Relaxed structures from a DFT study of the etch step F2(g) → 2 F (together on 1 Hf) (F2 breaking its F-F bond) on bare amorphous HfO2

They can include metastable forms and reference structures, such as a clean host or a free molecule. Learned potentials proposed many of the starting structures, and made any amorphous part.

A slab (F2H6Hf28O59), relaxed in r2SCAN+rVV10 with the first 49 atoms held:
95
Lattice="11.0452 0 0 -0.3012 10.8186 0 0 0 27.5" pbc="T T F"
H 3.936 6.808 6
O 4.147 7.473 6.655
H 0.503 1.544 7.021
H 2.618 3.776 7.005
O 1.034 0.885 7.479
O 1.971 3.436 7.627
H 6.892 8.544 7.691
O 1.544 9.102 7.869
O 9.528 8.735 8.066
Hf 3.057 7.979 8.209
H 4.377 10.627 8.22
O 2.018 6.307 8.3
O 4.565 9.685 8.312
O 6.901 8.257 8.61
Hf -0.088 9.996 8.559
O 10.165 4.413 8.75
Hf 2.333 1.742 8.914
O 4.261 1.958 8.916
Hf 1.026 4.792 8.981
H 6.879 6.044 8.958
O 9.872 0.572 9.287
O 6.962 5.309 9.578
O 7.571 2.533 9.751
Hf 8.725 8.243 9.782
O 1.72 0.124 9.932
Hf 5.617 9.168 10.042
O 1.548 3.061 10.13
Hf 8.717 4.309 10.109
O 3.958 7.954 10.117
Hf 5.618 2.347 10.356
O 9.403 6.454 10.389
O 10.53 9.066 10.431
O 5.564 0.263 10.567
Hf 8.797 1.012 10.78
O 7.66 9.826 10.836
O 0.983 5.385 10.872
O 5.046 4.194 10.951
O 6.887 7.56 10.973
O 9.74 2.813 11.215
Hf 6.206 5.764 11.69
O 1.466 8.172 11.661
Hf 0.733 10.249 11.7
Hf -0.152 6.857 11.828
Hf 0.517 3.438 11.92
O 7.726 4.499 11.956
O 4.279 2.079 12.061
O 6.846 1.814 12.203
Hf 3.387 7.977 12.179
O 5.192 9.052 12.168
O 9.95 0.192 12.281
O 4.186 6.13 12.335
O 1 1.501 12.378
O 2.833 10.173 12.494
Hf 5.083 0.28 12.645
O 10.283 5.041 12.596
Hf 3.986 3.972 12.723
Hf 7.385 8.742 12.734
O 9.402 8.097 12.817
O 2.02 4.138 13.147
O 6.794 6.873 13.421
Hf 7.448 3.095 13.619
O 6.676 10.461 13.555
O 5.742 4.384 13.665
O 0.473 9.941 13.741
O 0.44 6.827 13.925
Hf 10.759 1.045 14.028
O -0.067 3.144 14.174
O 3.063 8.091 14.274
O 8.775 1.697 14.396
O 3.766 2.813 14.49
O 4.464 0.181 14.551
Hf 10.353 5.157 14.58
O 8.326 4.749 14.738
Hf 10.281 8.58 14.773
O 7.89 8.676 14.922
Hf 2.289 10.063 14.915
Hf 1.894 3.294 15.014
O 1.524 1.265 15.138
O 6.325 2.367 15.192
Hf 7.577 6.61 15.195
O 3.423 5.138 15.338
Hf 7.63 10.814 15.253
O 9.649 10.452 15.409
Hf 2.097 6.76 15.501
O 9.52 6.804 15.625
Hf 4.991 3.888 15.707
O 0.897 4.956 15.82
O 0.965 8.556 15.825
Hf 4.882 0.83 16.393
O 6.323 5.563 16.545
F 5.695 6.902 16.484
O 6.651 -0.001 16.716
O 3.06 10.468 16.703
O 4.406 2.662 17.092
F 2.755 7.047 17.261
